Relaxed crystal structures

MgTa2N4 (Cmcm), relaxed in r2SCAN+rVV10:
{"group": "Cmcm", "cell": {"a": 3.012, "b": 9.871, "c": 10.385}, "sites": [["Mg", "4c", 0, 0.1129, 0.25], ["Ta", "8f", 0, 0.3681, 0.081], ["N", "4a", 0, 0, 0], ["N", "4c", 0, 0.4585, 0.25], ["N", "8f", 0, 0.2637, 0.6145]]}
